Relaxed structures: P4/mmm Ba2Nb5O9(001) on Cmcm FeAl6(100)

6 cells of Ba2Nb5O9(001) on 2 of FeAl6(100), with [100] along [001]; the film is strained by +4.0% and +2.2% in the plane and −1.8% along its normal. The learned potential PET-MAD placed the film on the substrate, for up to three pairs of terminations. DFT then relaxed up to 6 Å on each side of the interface, with the rest of the substrate held and the rest of the film rigid, and the same atoms of each slab alone.

The interface (96 Al, 12 Ba, 16 Fe, 30 Nb and 54 O atoms), relaxed in r2SCAN+rVV10:
208
Lattice="0 8.6654 0 -12.7802 0 0 0 0 38.4" pbc="T T F"
Al -9.579 0.002 6.513
Al -3.189 0.002 6.513
Al -9.585 4.335 6.519
Al -3.195 4.335 6.519
Al -11.383 2.158 6.573
Al -4.993 2.158 6.573
Al -7.793 6.5 6.581
Al -1.403 6.5 6.581
Al -7.284 0.889 7.514
Al -0.894 0.889 7.514
Al -7.282 3.436 7.512
Al -0.892 3.436 7.512
Al -11.896 5.224 7.514
Al -5.505 5.224 7.514
Al -11.886 7.774 7.508
Al -5.496 7.774 7.508
Fe -9.295 2.166 7.849
Fe -2.905 2.166 7.849
Fe -9.88 6.497 7.85
Fe -3.49 6.497 7.85
Al -9.587 4.331 9.072
Al -3.197 4.331 9.072
Al -9.588 8.664 9.068
Al -3.198 8.664 9.068
Al -11.403 2.166 9.177
Al -5.013 2.166 9.177
Al -7.772 6.497 9.178
Al -1.382 6.497 9.178
Al -6.389 -0.001 10.109
Al 0.001 -0.001 10.109
Al -8.2 2.163 10.059
Al -1.81 2.163 10.059
Al -6.392 4.331 10.111
Al -0.002 4.331 10.111
Al -10.969 6.496 10.063
Al -4.579 6.496 10.063
Al -10.526 0.853 11.448
Al -4.136 0.853 11.448
Fe -12.536 2.166 11.448
Fe -6.146 2.166 11.448
Al -10.526 3.479 11.448
Al -4.136 3.479 11.448
Al -8.644 5.186 11.448
Al -2.254 5.186 11.448
Fe -6.634 6.499 11.448
Fe -0.244 6.499 11.448
Al -8.644 7.812 11.448
Al -2.254 7.812 11.448
Al -6.39 0 12.751
Al 0 0 12.751
Al -8.252 2.166 12.789
Al -1.862 2.166 12.789
Al -6.39 4.333 12.751
Al 0 4.333 12.751
Al -10.918 6.499 12.789
Al -4.528 6.499 12.789
Al -9.585 0 13.83
Al -3.195 0 13.83
Al -11.447 2.166 13.792
Al -5.057 2.166 13.792
Al -9.585 4.333 13.83
Al -3.195 4.333 13.83
Al -7.723 6.499 13.792
Al -1.333 6.499 13.792
Fe -9.342 2.183 15.097
Fe -2.946 2.192 15.123
Al -7.293 3.4 15.104
Al -0.907 3.455 15.107
Fe -9.834 6.525 15.123
Fe -3.438 6.515 15.097
Al -5.486 7.733 15.104
Al -11.874 7.787 15.107
Al -7.369 0.778 15.172
Al -0.967 0.846 15.153
Al -5.411 5.111 15.172
Al -11.813 5.179 15.153
Al -9.753 0.08 16.459
Al -3.342 0.074 16.509
Al -5.008 2.257 16.513
Al -11.374 2.418 16.543
Al -9.438 4.407 16.508
Al -3.027 4.412 16.459
Al -7.772 6.59 16.513
Al -1.407 6.751 16.543
Al -8.232 2.097 17.429
Al -1.805 2.172 17.431
Al -4.548 6.43 17.429
Al -10.976 6.505 17.431
Al -12.626 0.191 17.505
Al -6.583 4.278 17.519
Al -0.154 4.524 17.504
Al -6.197 8.61 17.519
Fe -6.107 2.005 18.687
Fe -6.674 6.338 18.687
Fe -12.508 2.56 18.803
Al -4.189 3.531 18.837
Fe -0.273 6.893 18.803
Al -8.591 7.864 18.836
Al -10.523 1.133 18.944
Al -2.258 5.465 18.944
Al -10.348 3.737 19.027
Al -2.433 8.068 19.028
Al -4.154 1.175 19.936
Al -8.627 5.508 19.937
Al -8.065 1.59 20.038
Al -1.858 2.948 19.975
Al -4.716 5.922 20.038
Al -10.923 7.282 19.974
Al -0.197 0.655 20.051
Al -6.563 3.874 20.069
Al -12.585 4.988 20.051
Al -6.218 8.207 20.069
O -8.485 1.278 21.849
O -2.067 3.225 21.828
O -4.294 5.611 21.848
O -10.713 7.557 21.828
O -0.039 0.942 21.892
O -4.204 1.264 21.854
Nb -4.233 3.433 21.863
O -6.409 3.524 21.883
O -12.741 5.275 21.892
O -8.579 5.598 21.854
Nb -8.547 7.766 21.863
O -6.371 7.859 21.883
Nb -12.684 3.092 22.017
O -10.667 3.252 21.976
Nb -8.658 3.456 21.96
Nb -0.096 7.425 22.016
O -2.114 7.583 21.976
Nb -4.122 7.788 21.96
Nb -8.52 1.163 23.936
O -6.389 1.211 23.91
Nb -4.264 1.2 23.946
Nb -2.147 3.308 23.922
Nb -6.372 3.361 23.925
Nb -8.516 5.533 23.946
O -6.392 5.543 23.913
Nb -4.259 5.496 23.935
Nb -10.634 7.641 23.922
Nb -6.409 7.693 23.925
Nb -12.778 1.106 23.983
O -10.648 1.125 23.96
O -2.132 1.138 23.967
Nb -10.644 3.309 24.027
Nb -0.001 5.439 23.983
O -10.649 5.471 23.965
O -2.133 5.458 23.959
Nb -2.138 7.642 24.027
Nb -8.508 3.337 25.888
Nb -4.266 3.34 25.882
Nb -0.005 3.298 25.897
Nb -12.777 7.631 25.897
Nb -8.515 7.673 25.882
Nb -4.273 7.669 25.888
O -8.506 1.166 26.03
O -4.27 1.173 26.035
O -2.14 3.31 26.018
O -6.388 3.351 26.026
O -8.51 5.505 26.035
O -4.274 5.499 26.03
O -10.641 7.643 26.018
O -6.393 7.683 26.027
O -0.001 1.138 26.059
O -10.644 3.312 26.099
O 0 5.471 26.059
O -2.138 7.645 26.099
Ba -10.648 1.163 27.851
Ba -6.388 1.163 27.851
Ba -2.128 1.163 27.851
Ba -10.648 5.496 27.851
Ba -6.388 5.496 27.851
Ba -2.128 5.496 27.851
O -8.523 3.324 28.012
O -4.263 3.324 28.012
O -0.003 3.324 28.012
O -8.523 7.657 28.012
O -4.263 7.657 28.012
O -0.003 7.657 28.012
O -12.774 1.158 29.981
O -8.514 1.158 29.981
O -4.254 1.158 29.981
Nb -12.776 3.33 29.972
O -10.65 3.33 29.977
Nb -8.516 3.33 29.972
O -6.391 3.33 29.977
Nb -4.256 3.33 29.972
O -2.13 3.33 29.977
O -12.774 5.491 29.981
O -8.514 5.491 29.981
O -4.254 5.491 29.981
Nb -12.776 7.663 29.972
O -10.65 7.662 29.977
Nb -8.516 7.663 29.972
O -6.391 7.662 29.977
Nb -4.256 7.663 29.972
O -2.13 7.662 29.977
Ba -10.635 1.164 31.699
Ba -6.375 1.164 31.699
Ba -2.114 1.164 31.699
Ba -10.635 5.497 31.699
Ba -6.375 5.497 31.699
Ba -2.114 5.497 31.699
O -8.534 3.317 31.906
O -4.274 3.317 31.906
O -0.014 3.317 31.906
O -8.534 7.65 31.906
O -4.274 7.65 31.906
O -0.014 7.65 31.906

The strained slab of P4/mmm Ba2Nb5O9(001) alone (12 Ba, 30 Nb and 54 O atoms), relaxed in r2SCAN+rVV10:
96
Lattice="0 8.6654 0 -12.7802 0 0 0 0 23.04" pbc="T T F"
O -8.52 1.204 6.53
O -4.26 1.204 6.53
O 0.001 1.205 6.53
O -10.649 3.374 6.521
O -6.389 3.375 6.52
O -2.129 3.374 6.521
O -8.519 5.537 6.53
O -4.261 5.537 6.53
O 0.001 5.537 6.53
O -10.649 7.708 6.52
O -6.389 7.707 6.52
O -2.129 7.707 6.521
Nb -8.519 3.374 6.634
Nb -4.259 3.374 6.634
Nb 0.001 3.374 6.635
Nb -8.519 7.706 6.634
Nb -4.259 7.706 6.634
Nb 0.001 7.707 6.634
Nb -12.779 1.208 8.546
Nb -8.518 1.209 8.545
Nb -4.26 1.209 8.545
Nb -10.649 3.372 8.55
Nb -6.389 3.372 8.549
Nb -2.13 3.372 8.55
Nb -12.779 5.542 8.546
Nb -8.519 5.542 8.545
Nb -4.259 5.542 8.546
Nb -10.65 7.704 8.549
Nb -6.389 7.704 8.549
Nb -2.128 7.704 8.55
O -10.649 1.207 8.618
O -6.389 1.206 8.618
O -2.129 1.207 8.619
O -10.649 5.539 8.619
O -6.389 5.54 8.618
O -2.129 5.539 8.619
Nb -8.519 3.371 10.525
Nb -4.26 3.372 10.525
Nb 0.001 3.372 10.525
Nb -8.519 7.704 10.525
Nb -4.26 7.704 10.525
Nb 0.001 7.704 10.525
O -12.779 1.206 10.678
O -8.519 1.206 10.678
O -4.259 1.206 10.678
O -10.649 3.373 10.678
O -6.389 3.373 10.678
O -2.129 3.373 10.678
O -12.779 5.538 10.678
O -8.519 5.539 10.678
O -4.259 5.539 10.678
O -10.649 7.706 10.678
O -6.389 7.706 10.678
O -2.13 7.706 10.678
Ba -10.647 1.209 12.474
Ba -6.387 1.209 12.474
Ba -2.127 1.209 12.474
Ba -10.647 5.542 12.474
Ba -6.387 5.542 12.474
Ba -2.127 5.542 12.474
O -8.522 3.37 12.636
O -4.262 3.37 12.636
O -0.002 3.37 12.636
O -8.522 7.702 12.636
O -4.262 7.702 12.636
O -0.002 7.702 12.636
O -12.773 1.204 14.605
O -8.513 1.204 14.605
O -4.253 1.204 14.605
Nb -12.775 3.375 14.596
O -10.649 3.375 14.6
Nb -8.515 3.375 14.596
O -6.389 3.375 14.6
Nb -4.255 3.375 14.596
O -2.129 3.375 14.6
O -12.773 5.536 14.605
O -8.513 5.536 14.605
O -4.253 5.536 14.605
Nb -12.775 7.708 14.596
O -10.649 7.708 14.6
Nb -8.515 7.708 14.596
O -6.389 7.708 14.6
Nb -4.255 7.708 14.596
O -2.129 7.708 14.6
Ba -10.634 1.21 16.323
Ba -6.374 1.21 16.323
Ba -2.114 1.21 16.323
Ba -10.634 5.542 16.323
Ba -6.374 5.542 16.323
Ba -2.114 5.542 16.323
O -8.533 3.363 16.53
O -4.273 3.363 16.53
O -0.013 3.363 16.53
O -8.533 7.695 16.53
O -4.273 7.695 16.53
O -0.013 7.695 16.53

The interface (96 Al, 12 Ba, 16 Fe, 30 Nb and 54 O atoms), relaxed in r2SCAN+rVV10:
208
Lattice="0 8.6654 0 -12.7802 0 0 0 0 40.32" pbc="T T F"
Al -9.579 0.002 7.096
Al -3.189 0.002 7.096
Al -9.585 4.335 7.102
Al -3.195 4.335 7.102
Al -11.383 2.158 7.155
Al -4.993 2.158 7.155
Al -7.793 6.5 7.163
Al -1.403 6.5 7.163
Al -7.284 0.889 8.097
Al -0.894 0.889 8.097
Al -7.282 3.436 8.095
Al -0.892 3.436 8.095
Al -11.896 5.224 8.097
Al -5.505 5.224 8.097
Al -11.886 7.774 8.091
Al -5.496 7.774 8.091
Fe -9.295 2.166 8.432
Fe -2.905 2.166 8.432
Fe -9.88 6.497 8.433
Fe -3.49 6.497 8.433
Al -9.587 4.331 9.655
Al -3.197 4.331 9.655
Al -9.588 8.664 9.651
Al -3.198 8.664 9.651
Al -11.403 2.166 9.76
Al -5.013 2.166 9.76
Al -7.772 6.497 9.761
Al -1.382 6.497 9.761
Al -8.2 2.163 10.642
Al -1.81 2.163 10.642
Al -10.969 6.496 10.646
Al -4.579 6.496 10.646
Al -6.389 -0.001 10.692
Al 0.001 -0.001 10.692
Al -6.392 4.331 10.694
Al -0.002 4.331 10.694
Al -10.526 0.853 12.031
Al -4.136 0.853 12.031
Fe -12.536 2.166 12.031
Fe -6.146 2.166 12.031
Al -10.526 3.479 12.031
Al -4.136 3.479 12.031
Al -8.644 5.186 12.031
Al -2.254 5.186 12.031
Fe -6.634 6.499 12.031
Fe -0.244 6.499 12.031
Al -8.644 7.812 12.031
Al -2.254 7.812 12.031
Al -6.39 0 13.334
Al 0 0 13.334
Al -6.39 4.333 13.334
Al 0 4.333 13.334
Al -8.252 2.166 13.372
Al -1.862 2.166 13.372
Al -10.918 6.499 13.372
Al -4.528 6.499 13.372
Al -9.585 0 14.413
Al -3.195 0 14.413
Al -11.447 2.166 14.375
Al -5.057 2.166 14.375
Al -9.585 4.333 14.413
Al -3.195 4.333 14.413
Al -7.723 6.499 14.375
Al -1.333 6.499 14.375
Al -7.275 0.923 15.717
Al -0.911 0.908 15.685
Fe -2.964 2.147 15.707
Fe -9.32 2.154 15.681
Al -0.978 3.532 15.727
Al -7.356 3.554 15.746
Al -11.867 5.24 15.688
Al -5.505 5.255 15.716
Fe -9.815 6.479 15.708
Fe -3.459 6.487 15.681
Al -11.801 7.863 15.728
Al -5.425 7.886 15.744
Al -3.397 4.268 17.045
Al -9.382 8.6 17.044
Al -11.36 1.984 17.08
Al -9.748 4.275 17.076
Al -1.421 6.314 17.082
Al -3.031 8.608 17.075
Al -4.997 1.975 17.191
Al -7.782 6.309 17.192
Al -8.151 2.281 17.914
Al -4.631 6.616 17.91
Al -1.808 2.274 17.953
Al -10.968 6.606 17.96
Al -12.548 4.253 18.064
Al -0.229 8.585 18.059
Al -6.158 4.269 18.278
Al -6.625 8.601 18.279
Fe -12.464 2.037 19.246
Fe -0.314 6.371 19.243
Al -10.484 0.724 19.379
Al -2.288 5.053 19.386
Fe -6.069 2.066 19.461
Fe -6.71 6.398 19.463
Al -4.223 0.573 19.578
Al -8.56 4.91 19.578
Al -4.018 3.203 19.834
Al -8.763 7.536 19.847
Al -10.489 3.265 19.876
Al -2.289 7.599 19.866
Al -8.223 1.816 20.349
Al -4.552 6.146 20.341
Al -1.809 1.78 20.461
Al -10.979 6.117 20.477
Al -0.134 4.112 20.565
Al -12.637 8.45 20.556
Al -6.364 4.083 21.121
Al -6.414 8.411 21.124
O -6.393 4.122 22.994
O -6.36 8.454 22.997
Ba -4.247 1.795 23.185
Ba -8.57 6.109 23.197
Ba -12.72 1.9 23.319
Ba -0.18 6.273 23.306
O -10.721 0.126 23.429
O -10.486 4.123 23.412
O -2.053 4.396 23.412
O -2.205 8.422 23.373
Ba -8.676 1.918 23.461
Ba -4.146 6.251 23.451
O -6.416 1.965 25.092
O -4.257 4.024 25.134
O -6.375 6.295 25.093
O -8.526 8.356 25.135
Nb -6.397 8.386 25.148
O -2.135 1.992 25.172
Nb -10.777 4.045 25.244
Nb -2.204 3.988 25.215
O -8.397 4.103 25.188
Nb -6.409 4.053 25.152
O -10.707 6.344 25.16
Nb -10.67 8.305 25.218
O -4.338 8.437 25.175
Nb -2.114 8.396 25.235
O -12.752 4.078 25.272
O -0.026 8.402 25.282
O -10.68 2.086 25.371
O -2.163 6.383 25.351
O -6.335 4.125 27.064
O -6.42 8.461 27.06
O -2.153 4.153 27.162
O -10.553 4.279 27.17
O -10.618 8.504 27.158
O -2.198 8.568 27.189
Ba -4.279 1.933 27.283
Ba -0.019 1.916 27.322
Ba -8.541 1.953 27.3
Ba -8.519 6.266 27.276
Ba -4.256 6.29 27.304
Ba -0.037 6.266 27.315
O -10.654 1.974 29.106
O -6.394 1.974 29.106
O -2.133 1.974 29.106
O -8.526 4.14 29.102
O -4.266 4.14 29.102
O -0.006 4.14 29.102
O -10.654 6.307 29.106
O -6.394 6.307 29.106
O -2.133 6.307 29.106
O -8.526 8.472 29.102
O -4.266 8.472 29.102
O -0.006 8.472 29.102
Nb -10.652 4.143 29.256
Nb -6.392 4.143 29.256
Nb -2.132 4.143 29.256
Nb -10.652 8.476 29.256
Nb -6.392 8.476 29.256
Nb -2.132 8.476 29.256
Nb -10.65 1.966 31.244
O -8.523 1.975 31.158
Nb -6.39 1.966 31.244
O -4.263 1.975 31.158
Nb -2.13 1.966 31.244
O -0.003 1.975 31.158
Nb -8.526 4.142 31.24
Nb -4.266 4.142 31.24
Nb -0.006 4.142 31.24
Nb -10.65 6.298 31.244
O -8.523 6.307 31.158
Nb -6.39 6.298 31.244
O -4.263 6.307 31.158
Nb -2.13 6.298 31.244
O -0.003 6.307 31.158
Nb -8.526 8.475 31.24
Nb -4.266 8.475 31.24
Nb -0.006 8.475 31.24
Nb -10.646 4.152 33.138
Nb -6.386 4.152 33.138
Nb -2.126 4.152 33.138
Nb -10.646 8.484 33.138
Nb -6.386 8.484 33.138
Nb -2.126 8.484 33.138
O -10.656 1.971 33.266
O -6.396 1.971 33.266
O -2.136 1.971 33.266
O -8.528 4.14 33.273
O -4.268 4.14 33.273
O -0.008 4.14 33.273
O -10.656 6.303 33.266
O -6.396 6.303 33.266
O -2.136 6.303 33.266
O -8.528 8.473 33.273
O -4.268 8.473 33.273
O -0.008 8.473 33.273

The strained slab of P4/mmm Ba2Nb5O9(001) alone (12 Ba, 30 Nb and 54 O atoms), relaxed in r2SCAN+rVV10:
96
Lattice="0 8.6654 0 -12.7802 0 0 0 0 23.04" pbc="T T F"
O -10.651 3.963 6.521
O -6.404 3.979 6.52
O -2.13 4.009 6.52
O -10.66 8.34 6.52
O -6.387 8.309 6.52
O -2.142 8.3 6.521
Ba -12.773 1.766 6.735
Ba -8.529 1.771 6.736
Ba -4.269 1.76 6.735
Ba -8.517 6.094 6.735
Ba -4.26 6.103 6.736
Ba -0.014 6.098 6.736
O -6.395 1.793 8.438
O -2.132 1.798 8.425
Nb -10.653 3.943 8.448
O -8.525 3.947 8.442
Nb -6.391 3.943 8.448
O -4.265 3.941 8.431
Nb -2.134 3.939 8.447
O -0.004 3.944 8.436
O -10.654 6.129 8.425
O -6.391 6.126 8.439
Nb -10.652 8.273 8.446
O -8.524 8.274 8.432
Nb -6.394 8.276 8.448
O -4.265 8.279 8.442
Nb -2.131 8.275 8.449
O -0.007 8.276 8.435
O -10.652 1.799 8.451
O -2.135 6.133 8.45
O -10.655 3.973 10.401
O -6.394 3.964 10.4
O -2.135 3.963 10.4
O -10.655 8.294 10.399
O -6.396 8.298 10.401
O -2.135 8.307 10.401
Ba -8.526 1.789 10.585
Ba -4.265 1.786 10.586
Ba -0.003 1.788 10.585
Ba -8.524 6.119 10.586
Ba -4.264 6.121 10.585
Ba -0.005 6.12 10.585
O -10.655 1.792 12.368
O -6.396 1.792 12.368
O -2.135 1.792 12.368
O -8.528 3.958 12.364
O -4.267 3.958 12.364
O -0.007 3.958 12.364
O -10.655 6.125 12.368
O -6.396 6.125 12.368
O -2.135 6.125 12.368
O -8.528 8.291 12.364
O -4.267 8.291 12.364
O -0.007 8.291 12.364
Nb -10.654 3.961 12.518
Nb -6.394 3.961 12.518
Nb -2.134 3.961 12.518
Nb -10.654 8.294 12.518
Nb -6.394 8.294 12.518
Nb -2.134 8.294 12.518
O -8.525 1.793 14.42
O -4.265 1.793 14.42
O -0.005 1.793 14.42
O -8.525 6.125 14.42
O -4.265 6.125 14.42
O -0.005 6.125 14.42
Nb -10.652 1.784 14.506
Nb -6.392 1.784 14.506
Nb -2.132 1.784 14.506
Nb -8.528 3.96 14.502
Nb -4.268 3.96 14.502
Nb -0.008 3.96 14.502
Nb -10.652 6.116 14.506
Nb -6.392 6.116 14.506
Nb -2.132 6.116 14.506
Nb -8.528 8.293 14.502
Nb -4.268 8.293 14.502
Nb -0.008 8.293 14.502
Nb -10.648 3.97 16.4
Nb -6.388 3.97 16.4
Nb -2.128 3.97 16.4
Nb -10.648 8.303 16.4
Nb -6.388 8.303 16.4
Nb -2.128 8.303 16.4
O -10.658 1.789 16.528
O -6.398 1.789 16.528
O -2.138 1.789 16.528
O -8.53 3.959 16.534
O -4.27 3.959 16.534
O -0.01 3.959 16.534
O -10.658 6.122 16.528
O -6.398 6.122 16.528
O -2.138 6.122 16.528
O -8.53 8.291 16.534
O -4.27 8.291 16.534
O -0.01 8.291 16.534
